Relaxed structures: W3GaAl3Ge2

In W3GaAl3Ge2, one Al atom in 9 (next to 3 Ga, 2 Ge and 5 W) was replaced by Zn, Cd or In. All runs used one cell of 27 atoms, in which the atoms and the lattice relaxed.

W3GaAl3Ge2 (C2), relaxed in PBEsol:
{"group": "C2", "cell": {"a": 4.816, "b": 8.334, "c": 6.662, "beta": 90.34}, "sites": [["Al", "2a", 0, 0.3364, 0], ["Al", "4c", 0.2421, 0.098, 0.6705], ["Ga", "2a", 0, 0.6688, 0], ["Ge", "4c", 0.2342, 0.435, 0.6686], ["W", "2a", 0, 0.999, 0], ["W", "4c", 0.2329, 0.7675, 0.6615]]}

W3GaAl3Ge2 (C2), relaxed in HSE06:
{"group": "C2", "cell": {"a": 4.826, "b": 8.357, "c": 6.658, "beta": 90.5}, "sites": [["Al", "2a", 0, 0.3362, 0], ["Al", "4c", 0.2402, 0.0976, 0.6705], ["Ga", "2a", 0, 0.6682, 0], ["Ge", "4c", 0.2319, 0.4355, 0.669], ["W", "2a", 0, 0.9985, 0], ["W", "4c", 0.2297, 0.7679, 0.6601]]}

Zn substituting for Al (next to 3 Ga, 2 Ge and 5 W) in W3GaAl3Ge2 (C2), 1 in 9, relaxed in r2SCAN:
27
Lattice="2.3988 -4.1812 6.6656 2.3988 4.1812 6.6656 -4.8541 0 6.6545" pbc="T T T"
W 1.086 -1.923 4.404
Ge -1.323 -0.536 4.476
Al 1.141 0.833 4.46
Al 2.391 -1.391 6.663
W -0.007 -0.038 6.666
Ga -2.436 1.353 6.658
Al -0.011 2.79 6.664
W 2.387 4.143 6.661
Ge -3.55 -0.536 8.841
Al 1.239 -3.349 8.867
W -1.116 -1.915 8.923
Ge 1.284 -0.526 8.877
Al -1.178 0.839 8.858
W 1.294 2.258 8.923
Al -1.296 -3.342 11.124
W 1.068 -1.92 11.081
Ge -1.337 -0.526 11.117
Ge 3.495 -0.526 11.116
Al 1.113 0.843 11.137
W -1.358 2.267 11.059
W -0.038 -0.073 13.324
Ga -2.443 1.389 13.318
Ga 2.368 1.389 13.33
Zn -0.038 2.735 13.324
Ge 1.262 -0.526 15.531
Al -1.188 0.843 15.511
W -1.143 -1.92 15.567

Zn substituting for Al (next to 3 Ga, 2 Ge and 5 W) in W3GaAl3Ge2 (C2), 1 in 9, relaxed in PBEsol:
27
Lattice="2.3927 -4.1684 6.6544 2.3927 4.1684 6.6544 -4.8389 0 6.6424" pbc="T T T"
W 1.084 -1.916 4.398
Ge -1.322 -0.534 4.468
Al 1.133 0.833 4.454
Ga -2.428 1.344 6.646
W 2.383 4.126 6.649
Al 2.386 -1.394 6.652
W -0.008 -0.042 6.656
Al -0.011 2.775 6.653
Ge -3.534 -0.534 8.825
Al -1.168 0.841 8.843
Al 1.242 -3.335 8.851
W -1.112 -1.907 8.904
Ge 1.283 -0.523 8.863
W 1.291 2.253 8.907
W -1.352 2.262 11.044
Al -1.296 -3.327 11.104
W 1.066 -1.914 11.063
Ge -1.333 -0.523 11.096
Ge 3.485 -0.523 11.096
Al 1.106 0.844 11.118
W -0.036 -0.074 13.301
Ga -2.432 1.384 13.296
Ga 2.361 1.384 13.306
Zn -0.036 2.723 13.301
W -1.138 -1.914 15.539
Ge 1.262 -0.523 15.506
Al -1.177 0.844 15.484

Zn substituting for Al (next to 3 Ga, 2 Ge and 5 W) in W3GaAl3Ge2 (C2), 1 in 9, relaxed in HSE06:
27
Lattice="2.3915 -4.182 6.6503 2.3915 4.182 6.6503 -4.8599 0 6.6466" pbc="T T T"
W 1.069 -1.919 4.39
Al 1.126 0.835 4.449
Ge -1.335 -0.532 4.469
Al 2.384 -1.395 6.648
Ga -2.443 1.341 6.648
W 2.375 4.142 6.648
W -0.009 -0.04 6.652
Al -0.018 2.787 6.652
Ge -3.551 -0.532 8.827
Al -1.176 0.835 8.839
Al 1.24 -3.347 8.851
W -1.11 -1.916 8.92
Ge 1.285 -0.52 8.857
W 1.297 2.263 8.909
W -1.384 2.266 11.026
Al -1.318 -3.347 11.107
W 1.041 -1.913 11.054
Ge -1.36 -0.522 11.097
Ge 3.473 -0.52 11.093
Al 1.09 0.845 11.114
W -0.051 -0.087 13.298
Ga -2.455 1.386 13.292
Ga 2.352 1.386 13.304
Zn -0.051 2.732 13.298
W -1.143 -1.913 15.542
Ge 1.258 -0.522 15.499
Al -1.193 0.845 15.482

Cd substituting for Al (next to 3 Ga, 2 Ge and 5 W) in W3GaAl3Ge2 (C2), 1 in 9, relaxed in r2SCAN:
27
Lattice="2.3906 -4.2066 6.6934 2.3906 4.2066 6.6934 -4.9 0 6.7048" pbc="T T T"
W 1.085 -1.945 4.425
Ge -1.296 -0.525 4.454
Al 1.129 0.843 4.482
Ga -0.031 -2.797 6.717
Al 2.385 -1.39 6.695
W 0.009 0 6.684
Ga -2.47 1.393 6.701
Ga 2.382 1.409 6.674
Al 1.222 -3.363 8.908
Ge -3.643 -0.525 8.948
Ge 1.272 -0.517 8.908
Al -1.204 0.795 8.877
W 1.266 2.261 8.966
W -1.106 -1.964 9.065
W -1.443 2.243 11.031
W 1.014 -1.926 11.122
Al -1.345 -3.411 11.219
Ge -1.393 -0.522 11.191
Ge 3.47 -0.517 11.176
Al 1.084 0.841 11.192
Al 2.356 -1.39 13.389
W -0.079 -0.112 13.394
W 4.733 0 13.4
Cd -0.079 2.759 13.394
Ge 1.235 -0.522 15.598
Al -1.242 0.841 15.597
W -1.172 -1.926 15.667

Cd substituting for Al (next to 3 Ga, 2 Ge and 5 W) in W3GaAl3Ge2 (C2), 1 in 9, relaxed in PBEsol:
27
Lattice="2.3883 -4.1919 6.6826 2.3883 4.1919 6.6826 -4.879 0 6.6881" pbc="T T T"
W 1.084 -1.936 4.42
Ge -1.296 -0.522 4.446
Al 1.125 0.846 4.475
Ga -0.029 -2.792 6.702
Al 2.383 -1.394 6.684
W 0.011 -0.009 6.673
Ga -2.457 1.378 6.686
Al -0.029 2.798 6.683
Al 1.23 -3.345 8.892
Ge -3.617 -0.522 8.926
Ge 1.276 -0.516 8.895
Al -1.188 0.803 8.862
W 1.27 2.256 8.947
W -1.1 -1.95 9.037
W -1.425 2.241 11.018
W 1.023 -1.919 11.107
Al -1.337 -3.389 11.194
Ge -1.38 -0.519 11.166
Ge 3.467 -0.516 11.154
Al 1.082 0.843 11.172
W -0.068 -0.116 13.369
W 4.731 -0.009 13.377
Ga -2.496 1.4 13.353
Cd -0.068 2.742 13.369
W -1.159 -1.919 15.631
Ge 1.243 -0.519 15.572
Al -1.219 0.843 15.566

Cd substituting for Al (next to 3 Ga, 2 Ge and 5 W) in W3GaAl3Ge2 (C2), 1 in 9, relaxed in HSE06:
27
Lattice="2.3761 -4.2062 6.6755 2.3761 4.2062 6.6755 -4.9122 0 6.7018" pbc="T T T"
W 1.063 -1.944 4.405
Ge -1.314 -0.523 4.453
Al 1.109 0.842 4.472
Ga -0.046 -2.795 6.704
Al 2.372 -1.391 6.676
W -0.003 0.003 6.669
Ga -2.483 1.382 6.693
Ga 2.369 1.411 6.656
Al 1.214 -3.364 8.888
Ge -3.652 -0.523 8.933
Ge 1.264 -0.51 8.883
Al -1.208 0.788 8.86
W 1.259 2.263 8.955
W -1.106 -1.967 9.065
W -1.484 2.239 10.997
W 0.971 -1.92 11.09
Al -1.382 -3.419 11.202
Ge -1.43 -0.518 11.175
Ge 3.435 -0.51 11.153
Al 1.049 0.84 11.168
Al 2.327 -1.391 13.36
W -0.107 -0.121 13.369
W 4.702 0.003 13.367
Cd -0.107 2.755 13.369
W -1.184 -1.92 15.648
Ge 1.217 -0.518 15.562
Al -1.262 0.84 15.57

In substituting for Al (next to 3 Ga, 2 Ge and 5 W) in W3GaAl3Ge2 (C2), 1 in 9, relaxed in r2SCAN:
27
Lattice="2.3781 -4.208 6.6997 2.3781 4.208 6.6997 -4.9083 0 6.7231" pbc="T T T"
W 1.097 -1.964 4.426
Ge -1.276 -0.522 4.44
Al 1.142 0.83 4.501
W 2.342 -4.185 6.712
Ga -0.022 -2.794 6.717
In -2.48 -1.396 6.715
Al 2.376 -1.37 6.701
W -0.014 0.023 6.696
Ga 2.349 1.414 6.691
Al 1.186 -3.378 8.907
Ge 1.236 -0.535 8.919
Al -1.233 0.788 8.896
Ge -3.683 -0.522 8.99
W 1.23 2.244 8.981
W -1.149 -1.98 9.067
W 1.021 -1.951 11.127
W -1.432 2.228 11.063
Al -1.347 -3.42 11.234
Ge -1.391 -0.537 11.207
Ge 3.469 -0.535 11.188
Al 1.092 0.813 11.199
Ga -0.101 -2.751 13.415
Al 2.329 -1.37 13.406
W -0.101 -0.053 13.415
Ge 1.189 -0.537 15.623
Al -1.295 0.813 15.631
W -1.223 -1.951 15.703

In substituting for Al (next to 3 Ga, 2 Ge and 5 W) in W3GaAl3Ge2 (C2), 1 in 9, relaxed in PBEsol:
27
Lattice="2.3767 -4.1939 6.6889 2.3767 4.1939 6.6889 -4.8881 0 6.7062" pbc="T T T"
W 1.099 -1.955 4.423
Ge -1.272 -0.52 4.431
Al 1.14 0.834 4.492
W 2.342 -4.178 6.7
Ga -0.019 -2.788 6.703
In -2.467 -1.398 6.7
Al 2.375 -1.372 6.69
W -0.01 0.016 6.683
Ga 2.35 1.406 6.681
Al 1.192 -3.36 8.892
Ge 1.239 -0.534 8.906
Al -1.22 0.794 8.88
W -1.144 -1.97 9.04
Ge -3.661 -0.52 8.97
W 1.233 2.239 8.961
W -1.413 2.224 11.05
W 1.032 -1.944 11.113
Al -1.336 -3.4 11.21
Ge -1.376 -0.535 11.182
Ge 3.469 -0.534 11.167
Al 1.094 0.816 11.179
Ga -0.09 -2.75 13.389
Al 2.334 -1.372 13.382
W -0.09 -0.056 13.389
Ge 1.197 -0.535 15.597
Al -1.274 0.816 15.6
W -1.211 -1.944 15.666

In substituting for Al (next to 3 Ga, 2 Ge and 5 W) in W3GaAl3Ge2 (C2), 1 in 9, relaxed in HSE06:
27
Lattice="2.3553 -4.2074 6.6814 2.3553 4.2074 6.6814 -4.9237 0 6.727" pbc="T T T"
W 1.067 -1.964 4.401
Ge -1.301 -0.519 4.441
Al 1.112 0.824 4.493
W 2.32 -4.179 6.696
Ga -0.044 -2.789 6.704
In -2.497 -1.398 6.712
Al 2.354 -1.371 6.681
W -0.036 0.028 6.682
Ga 2.328 1.418 6.674
Al 1.172 -3.383 8.885
Ge 1.221 -0.527 8.894
Al -1.242 0.777 8.882
Ge -3.694 -0.519 8.982
W 1.217 2.243 8.977
W -1.153 -1.983 9.076
W -1.487 2.224 11.029
W 0.962 -1.948 11.09
Al -1.397 -3.43 11.223
Ge -1.441 -0.531 11.198
Ge 3.419 -0.527 11.165
Al 1.042 0.81 11.18
Ga -0.142 -2.754 13.393
Al 2.286 -1.371 13.378
W -0.142 -0.056 13.393
Ge 1.157 -0.531 15.588
Al -1.326 0.81 15.607
W -1.246 -1.948 15.696
